Relaxed structures: amorphous Al39Hf33Zr28 oxynitride with 5% N

A learned potential made each cell by melting and quenching, and DFT then relaxed it at 0 K.

A cell of the glass, with its volume free (Al15Hf12N3O62Zr10), relaxed in r2SCAN+rVV10:
102
Lattice="10.6862 0 0 0 10.6862 0 0 0 10.6862" pbc="T T T"
N 10.446 9.603 0.129
O 8.659 1.129 0.264
Zr 4.949 2.855 0.449
O 6.137 4.54 0.448
O 6.096 1.215 0.531
O 0.949 4.496 0.532
O 5.804 7.332 0.526
O 7.464 9.617 0.534
O 8.825 4.356 0.844
Zr 1.589 9.472 0.896
O 3.196 3.707 1.059
O 9.01 7.454 1.114
O 1.139 7.458 1.276
Al 5.768 5.827 1.498
Hf 2.325 5.712 1.657
O 1.555 1.794 1.829
Hf 7.194 8.232 1.885
Zr 7.66 0.819 1.988
O 4.294 5.684 2.318
Al 10.322 7.179 2.267
O 7.187 5.977 2.503
O 4.604 2.565 2.678
Al 2.828 2.76 2.737
Zr 8.641 4.21 2.741
O 7.321 2.652 2.838
O 10.478 5.53 2.811
O 1.756 9.965 2.845
O 6.435 10.068 2.848
O 9.295 0.079 3.067
O 2.193 4.332 3.253
O 2.592 7.032 3.415
Hf 0.54 0.958 3.486
O 10.27 2.943 3.519
O 8.182 8.058 3.647
O 0.002 8.216 3.615
O 5.601 7.674 3.661
Al 0.589 4.389 3.874
Al 4.266 6.436 3.966
Al 1.753 8.52 4.104
O 2.166 1.875 4.25
Al 9.386 9.317 4.157
Al 7.168 6.576 4.267
Hf 5.102 9.723 4.389
Zr 5.597 2.866 4.48
O 5.67 5.064 4.617
O 8.451 5.224 4.589
O 4.524 0.896 4.702
O 3.336 8.997 4.985
O 0.315 10.279 5.036
O 7 1.977 5.479
O 0.579 4.86 5.541
Al 3.092 1.582 5.726
O 4.173 6.561 5.776
O 8.729 9.435 5.827
O 1.374 7.848 5.853
O 4.29 3.028 6.087
N 7.14 6.852 6.153
O 5.947 9.635 6.178
Al 5.646 5.766 6.44
O 9.347 3.1 6.508
Al 3.074 7.71 6.503
Zr 8.757 5.34 6.562
Al 0.778 6.251 6.711
O 9.864 7.062 6.736
O 1.848 2.549 6.789
Al 0.388 3.452 6.769
Hf 10.565 9.189 6.81
O 6.812 4.434 7.081
Hf 7.449 8.567 7.089
N 3.429 0.6 7.336
Hf 7.636 2.356 7.306
Al 5.014 10.339 7.542
O 2.321 6.329 7.59
O 0.446 0.183 7.805
O 10.634 4.829 7.809
O 3.78 8.711 7.811
O 5.953 1.125 8.127
Zr 3.724 2.689 8.08
O 5.41 6.336 8.315
O 8.493 0.83 8.35
O 1.007 8.534 8.413
O 8.983 8.961 8.402
Hf 2.259 10.145 8.605
O 6.065 9.258 8.753
O 8.146 3.53 8.994
O 2.4 3.952 9.034
O 5.252 3.542 9.095
Hf 6.75 4.953 9.215
Al 2.038 5.68 9.203
O 8.425 6.152 9.166
Hf 10.154 0.619 9.609
O 10.671 2.595 9.644
Hf 4.539 7.728 9.593
Zr 7.054 0.239 9.716
O 0.415 6.3 9.68
Zr 9.912 4.527 9.897
Zr 9.876 7.865 9.876
O 3.612 1.82 10.001
O 1.527 0.561 10.165
O 3.237 9.194 10.301
O 3.217 6.355 10.38
Hf 1.783 2.659 10.635

A cell of the glass, with its volume free (Al13Hf12N3O59Zr10), relaxed in r2SCAN+rVV10:
97
Lattice="10.3845 0 0 0 10.3845 0 0 0 10.3845" pbc="T T T"
O 1.414 2.945 0.346
O 0.327 6.28 0.521
O 2.813 6.78 0.483
Al 6.415 8.854 0.523
Zr 2.188 0.851 0.626
O 4.991 7.86 0.625
O 0.082 0.673 0.735
O 7.988 0.651 0.73
Zr 4.596 3.03 0.67
O 5.307 5.016 0.875
Zr 1.819 4.951 1.02
O 9.998 8.594 1.101
O 7.927 6.304 1.336
Hf 9.867 2.705 1.468
O 2.03 9.287 1.459
Al 9.532 6.961 1.593
O 8.016 3.695 1.722
O 3.666 1.555 1.815
O 7.006 8.787 2.185
Hf 3.69 7.799 2.255
Al 0.43 9.732 2.303
O 0.344 4.333 2.399
Al 7.782 10.363 2.353
N 3.083 4.32 2.495
Al 4.778 4.99 2.658
O 1.216 1.37 2.819
O 5.398 3.334 2.77
O 6.548 1.026 3.002
O 2.055 6.797 2.973
N 5.148 6.649 3.225
Hf 7.154 6.837 3.215
O 9.251 9.989 3.204
O 9.102 2.143 3.304
O 9.573 6.953 3.357
O 4.042 9.442 3.359
Zr 2.791 2.534 3.504
Zr 7.25 3.005 3.5
Al 5.229 0.302 3.858
Zr 1.103 5.489 4.126
O 0.994 9.415 4.071
O 7.398 4.966 4.304
Zr 10.116 0.992 4.641
O 3.891 1.227 4.576
O 1.515 3.516 4.826
O 7.54 7.968 4.816
Zr 9.611 8.176 5.141
Hf 2.807 9.836 5.1
O 6.065 10.022 5.242
O 7.136 2.388 5.534
O 4.928 4.066 5.57
O 2.634 5.753 5.605
O 0.092 6.28 5.677
O 4.115 8.264 5.735
O 1.451 1.036 5.796
Al 5.967 8.269 5.856
O 9.071 10.135 5.878
O 9.766 2.382 6.151
Hf 6.672 4.6 6.182
O 1.484 8.734 6.412
Al 1.103 2.931 6.495
Al 3.563 4.529 6.477
O 6.454 6.574 6.597
Hf 7.211 0.658 6.659
Hf 2.872 7.236 6.993
O 3.275 0.057 7.063
O 9.187 7.656 7.079
O 2.705 3.259 7.264
O 0.294 4.322 7.528
O 6.357 9.048 7.485
Al 10.223 6.092 7.586
Hf 1.291 10.356 7.711
O 4.003 5.638 7.753
O 7.546 3.921 7.876
O 5.802 1.158 8.008
Hf 9.227 2.861 8.117
Hf 7.589 7.428 8.244
O 0.938 1.9 8.325
O 1.305 6.887 8.363
N 8.387 0.973 8.53
O 4.027 7.994 8.531
Hf 4.519 10.021 8.541
O 8.903 5.968 8.892
Al 2.329 2.99 8.984
O 0.031 9.345 8.969
O 6.397 6.154 9.285
O 2.452 9.862 9.395
Al 6.849 1.212 9.617
O 3.514 1.776 9.622
Hf 4.441 6.239 9.667
O 7.817 8.718 9.818
O 3.262 4.345 9.876
Al 9.115 10.164 9.924
O 9.278 3.464 10.037
Zr 1.193 8.036 10.129
O 6.356 2.842 10.16
Zr 7.597 4.733 10.279
O 5.645 10.34 10.265

A cell of the glass, with its volume free (Al14Hf12N4O59Zr10), relaxed in r2SCAN+rVV10:
99
Lattice="10.4934 0 0 0 10.4934 0 0 0 10.4934" pbc="T T T"
O 4.098 2.839 0.161
O 7.848 6.827 0.252
O 6.514 1.828 0.412
O 1.825 8.709 0.423
Al 10.102 3.309 0.468
Al 2.068 6.859 0.622
O 0.079 6.98 0.625
Zr 5.9 7.503 0.563
O 1.437 3.19 0.671
O 3.338 0.144 0.893
O 9.762 10.19 0.946
Al 9.204 5.953 1.231
Zr 6.142 3.882 1.39
O 9.285 2.12 1.528
Zr 3.267 1.92 1.902
O 7.887 4.922 2.023
N 5.539 5.932 1.988
Al 2.084 9.633 1.967
Al 1.483 4.383 2.085
O 10.239 4.53 2.055
N 2.513 5.812 2.071
O 6.367 8.605 2.281
O 1.416 0.738 2.396
Al 10.115 0.738 2.452
O 8.933 7.224 2.603
O 4.537 3.502 2.69
O 7.063 2.732 2.769
O 4.586 0.987 3.149
O 0.979 8.661 3.139
O 2.038 3.151 3.236
O 3.348 9.129 3.208
Hf 4.064 5.608 3.385
Zr 7.117 6.646 3.363
Hf 8.73 3.674 3.532
Al 9.793 8.388 3.574
O 9.229 10.074 3.584
Zr 5.317 9.582 3.687
O 9.932 1.895 3.949
Hf 5.744 2.428 4.272
O 5.185 7.238 4.256
Al 2.227 8.436 4.4
O 6.622 0.424 4.57
O 7.818 5.195 4.608
O 2.557 6.739 4.674
O 10.331 4.261 4.876
O 5.162 4.453 4.903
Zr 1.16 2.672 4.972
O 7.432 7.999 5.001
O 10.036 7.384 5.057
Zr 8.488 0.838 5.188
N 7.675 2.737 5.286
Hf 0.956 5.827 5.465
O 1.967 0.983 5.775
O 4.449 2.129 5.785
O 2.285 4.169 5.827
O 4.578 9.463 5.756
O 1.665 8.966 6.045
Al 7.452 4.353 6.243
Zr 5.694 7.646 6.239
O 9.345 9.836 6.428
O 10.179 1.819 6.698
Hf 4.21 4.167 6.697
Zr 8.783 7.831 6.667
Hf 3.764 0.594 6.781
O 7.288 6.204 6.9
O 4.412 6.252 6.856
Hf 0.686 0.043 7.083
N 0.827 6.384 7.313
O 6.102 3.737 7.412
O 6.931 8.859 7.368
Al 1.664 7.939 7.527
O 8.693 4.267 7.603
Al 9.793 2.971 7.973
O 3.635 2.562 8.052
O 3.258 8.089 8.207
O 2.351 0.152 8.303
O 4.95 0.349 8.396
O 0.803 3.799 8.379
O 0.432 8.949 8.434
O 7.262 1.202 8.581
O 9.199 6.975 8.606
Al 4.166 6.599 8.726
Al 6.586 9.956 8.698
O 3.952 4.87 8.75
Al 0.223 5.558 8.853
Hf 7.61 5.642 8.934
Hf 5.667 2.454 9.042
O 5.908 6.763 9.052
O 9.635 2.179 9.544
Hf 2.561 3.695 9.459
Hf 3.539 9.528 9.738
O 8.121 9.595 9.65
O 1.762 5.659 9.806
O 6.611 4.143 9.914
O 9.491 4.823 10.122
O 5.533 9.286 10.062
Zr 9.848 8.573 10.165
Hf 8.277 0.991 10.466
O 3.84 7.322 10.472

A cell of the glass, with its volume free (Al15Hf12N3O62Zr10), relaxed in r2SCAN+rVV10:
102
Lattice="10.6399 0 0 0 10.6399 0 0 0 10.6399" pbc="T T T"
Al 2.725 0.477 0.026
Al 8.092 8.729 0.212
N 6.817 1.913 0.271
Hf 1.446 5.595 0.292
Al 4.778 9.09 0.292
O 10.075 6.266 0.427
O 6.506 9.632 0.442
O 9.738 2.872 0.467
O 1.001 0.82 0.607
O 5.826 4.927 0.71
Al 4.345 6.079 0.725
O 3.128 9.578 0.955
O 1.345 3.578 1.065
O 8.844 10.226 1.144
Al 7.276 0.397 1.181
Hf 5.165 2.827 1.202
O 3.606 1.583 1.395
N 4.855 7.669 1.492
O 2.897 5.91 1.73
O 7.986 7.622 1.711
Al 7.167 4.762 1.94
Hf 0.017 10.52 2.077
Zr 10.287 3.514 2.295
O 8.817 4.936 2.326
O 0.577 8.505 2.33
Zr 9.834 6.909 2.423
Al 6.351 7.426 2.446
O 0.603 5.471 2.62
O 9.716 1.578 2.692
O 6.542 3.295 2.694
O 6.816 0.443 2.864
O 3.986 3.606 2.931
Hf 2.817 8.78 2.85
Al 2.864 1.964 3.006
O 1.883 0.361 3.129
O 6.362 5.803 3.137
Zr 2.453 5.023 3.497
O 1.438 3.053 3.598
O 4.275 9.715 3.755
Al 5.961 9.915 3.915
O 2.628 7.045 3.957
O 6.577 8.234 4.011
O 9.688 10.102 4.067
Zr 8.432 1.036 4.259
Hf 5.568 4.276 4.328
O 9.378 7.176 4.452
O 3.592 1.561 4.634
O 9.134 3.079 4.591
O 1.833 9.208 4.859
Al 2.287 0.284 4.974
O 3.976 5.199 5.032
O 6.956 10.486 5.188
O 6.053 2.656 5.44
O 1.188 5.033 5.374
Zr 10.559 8.783 5.422
Zr 0.449 3.115 5.49
Hf 7.564 7.259 5.489
O 0.803 1.144 5.608
O 7.106 5.21 5.626
Zr 2.831 6.79 5.997
Al 4.591 1.538 6.15
O 8.454 1.352 6.36
Zr 7.892 3.402 6.351
O 8.746 8.694 6.379
O 2.963 0.379 6.698
O 3.896 8.184 6.735
O 0.919 7.309 6.751
O 9.716 4.04 6.963
O 6.597 8.046 7.107
Hf 7.486 10.198 7.094
O 1.569 3.029 7.195
O 0.195 9.866 7.203
N 5.484 0.212 7.26
O 4.382 2.604 7.542
Hf 0.592 5.302 7.54
O 2.679 5.427 7.517
Hf 1.203 0.943 7.748
Hf 3.902 9.67 8
O 7.05 3.114 8.26
O 9.806 6.469 8.368
O 5.673 5.638 8.468
Hf 3.136 3.788 8.633
Al 6.089 7.293 8.618
Zr 0.405 8.378 8.728
O 7.65 0.572 8.836
Hf 5.701 1.474 8.912
O 10.368 1.741 8.938
O 2.039 10.034 9.001
O 0.997 4.323 9.331
O 4.826 8.32 9.31
O 2.328 1.981 9.481
Al 6.301 4.431 9.48
Zr 8.533 2.37 9.621
O 1.615 7.186 9.705
O 4.397 0.198 9.832
O 4.901 3.217 9.832
Al 8.84 6.164 9.794
O 7.47 7.334 9.778
O 9.572 8.807 9.865
O 8.032 4.582 9.982
O 3.389 5.191 10.142
Al 0.767 2.488 10.344

A cell of the glass, with its volume free (Al13Hf12N3O59Zr10), relaxed in r2SCAN+rVV10:
97
Lattice="10.4999 0 0 0 10.4999 0 0 0 10.4999" pbc="T T T"
O 7.261 3.491 0.143
O 0.592 7.872 0.247
O 7.923 10.11 0.179
Zr 2.581 7.615 0.642
Hf 0.941 3.806 0.682
Hf 8.421 5.059 0.655
O 0.096 10.176 0.754
O 7.456 6.717 0.904
Al 4.197 5.034 1.285
Hf 1.853 0.742 1.529
O 10.345 5.306 1.533
O 4.382 6.798 1.475
O 2.411 5.052 1.619
O 6.137 8.985 1.678
O 2.954 9.389 1.694
O 8.233 1.627 1.782
Al 0.212 8.742 1.816
N 0.524 2.314 1.897
O 3.38 1.841 2.063
Zr 7.787 10.159 2.208
O 5.11 4.293 2.512
O 9.09 8.541 2.511
Al 5.367 7.69 2.611
O 8.326 4.136 2.701
O 1.523 7.597 2.658
O 0.95 9.989 3.053
Hf 1.087 5.671 3.196
Hf 9.582 2.516 3.336
Al 2.635 9.132 3.539
Zr 6.532 3.67 3.582
Al 3.986 1.676 3.657
O 9.005 0.512 3.841
O 5.807 1.683 3.786
O 6.49 6.937 3.776
O 4.208 8.233 3.901
O 7.004 9.467 4.122
O 0.465 3.917 4.159
Zr 8.409 7.501 4.171
O 3.312 0.198 4.362
O 10.18 6.517 4.399
Al 0.044 10.195 4.552
O 3.415 2.912 4.832
O 2.44 5.639 4.819
O 8.086 2.704 4.971
Zr 7.236 0.762 5.195
O 0.436 1.327 5.206
O 1.684 9.101 5.238
O 9.68 8.794 5.309
O 5.886 4.166 5.414
Hf 5.564 8.399 5.453
Hf 1.729 3.805 5.717
O 7.613 7.686 6.097
Al 2.75 10.391 6.104
Al 4.603 3.081 6.223
Al 3.604 5.934 6.21
Zr 0.762 7.399 6.173
O 6.279 10.019 6.487
O 8.654 0.101 6.624
O 6.125 2.051 6.594
Al 7.29 3.541 6.58
O 8.287 5.099 6.602
N 5.155 6.803 6.658
O 0.581 5.381 6.768
O 4.012 9.32 6.775
O 3.681 1.357 6.858
O 2.55 7.151 7.003
Al 8.708 8.851 7.035
Hf 10.129 1.339 7.124
N 3.451 4.293 7.137
O 0.911 2.937 7.392
O 1.484 0.255 7.5
O 8.743 2.783 7.529
Hf 6.966 6.31 7.714
O 10.385 8.424 7.736
Hf 5.404 0.571 8.012
Zr 9.716 4.516 7.989
O 6.366 4.255 8.055
Zr 4.079 7.921 8.338
Zr 2.519 1.983 8.511
O 7.842 8.225 8.473
O 9.867 0.712 9.018
Al 3.454 4.781 8.969
O 6.813 1.536 9.137
O 4.462 2.16 9.062
O 8.615 5.699 9.162
O 5.701 6.919 9.229
O 5.292 9.471 9.227
Hf 0.707 9.606 9.385
Al 5.91 3.259 9.493
O 3.074 6.4 9.509
O 2.606 8.885 9.478
O 2.141 3.737 9.569
O 1.953 0.876 10.029
O 9.802 3.506 10.001
Hf 8.457 1.653 10.243
O 4.678 4.407 10.215
Zr 6.819 8.342 10.24

A cell of the glass, with its volume free (Al15Hf12N3O62Zr10), relaxed in r2SCAN+rVV10:
102
Lattice="10.5797 0 0 0 10.5797 0 0 0 10.5797" pbc="T T T"
Al 5.184 8.827 0.009
O 8.808 4.351 0.078
O 3.495 9.421 0.126
Hf 10.235 2.856 0.376
O 2.94 5.496 0.397
O 7.201 1.383 0.453
O 6.148 4.807 0.562
Al 4.657 5.744 0.678
O 8.276 7.041 0.718
O 8.559 9.582 0.733
Hf 2.351 0.551 0.806
O 4.142 1.406 0.919
N 0.759 6.985 0.958
Al 1.388 5.182 1.227
O 1.399 2.233 1.493
O 5.811 8.708 1.644
O 0.684 9.922 1.645
Zr 8.793 5.492 1.917
O 10.506 4.403 1.966
O 9.59 1.818 2.119
O 5.634 2.805 2.125
Zr 7.769 8.448 2.317
O 4.586 5.606 2.396
Hf 7.552 1.786 2.529
O 7.765 3.823 2.549
O 2.982 7.78 2.511
Al 6.04 4.516 2.603
Al 4.547 1.461 2.67
O 3.286 0.039 2.848
Hf 0.932 8.062 2.772
Al 10.304 0.264 2.935
O 2.187 4.718 2.853
O 7.102 6.166 2.977
O 9.474 7.305 3.099
O 5.932 0.432 3.215
O 8.572 10.271 3.204
Hf 4.622 9.057 3.307
Hf 0.846 3.231 3.403
Al 3.204 6.142 3.525
O 0.812 1.285 3.965
O 3.719 2.154 4.1
O 6.638 8.65 4.102
O 1.202 6.744 4.211
O 0.484 9.5 4.186
O 9.757 4.233 4.429
O 5.51 4.409 4.358
O 4.608 7.284 4.386
O 7.95 1.903 4.554
Zr 6.413 6.234 4.93
Zr 2.572 0.671 4.96
Hf 7.265 10.422 5.011
Hf 10.064 6.189 5.116
O 3.685 9.497 5.134
O 1.756 3.227 5.292
O 3.167 5.645 5.319
Hf 3.855 3.809 5.362
Al 8.568 3.278 5.478
O 8.146 6.789 5.733
Al 10.526 9.493 5.827
O 5.897 0.806 5.995
O 9.03 10.399 6.005
O 7.372 4.363 6.143
Zr 3.841 7.621 6.314
O 10.049 7.953 6.48
O 9.811 2.671 6.718
Al 0.798 3.648 6.741
N 0.246 5.357 6.747
O 5.382 6.21 6.724
O 1.989 8.212 6.706
O 6.856 9.039 6.777
O 0.824 0.047 6.863
O 3.229 1.135 6.855
O 4.695 3.575 7.107
Al 6.208 4.636 7.469
Hf 8.158 7.722 7.588
Hf 5.732 10.536 7.739
Zr 9.465 0.902 7.767
Zr 0.799 6.952 7.838
O 4.178 9.097 7.846
O 2.079 3.434 7.936
Al 3.605 2.41 8.171
Zr 2.338 10.02 8.164
O 7.571 0.896 8.318
O 7.207 6.117 8.473
O 2.51 6.224 8.673
O 8.97 9.44 8.774
O 4.918 1.386 8.912
O 6.633 3.679 8.939
O 9.629 6.952 8.922
N 1.205 8.68 9.327
O 2.224 0.986 9.44
Al 2.471 4.534 9.354
O 6.348 9.597 9.595
O 9.891 1.4 9.675
O 3.909 3.56 9.657
Al 7.421 5.005 9.817
Al 7.819 10.569 9.972
O 0.979 4.226 10.266
O 4.697 7.179 10.295
Hf 5.561 2.595 10.439
Zr 9.923 8.306 10.366
Zr 2.539 7.57 10.458
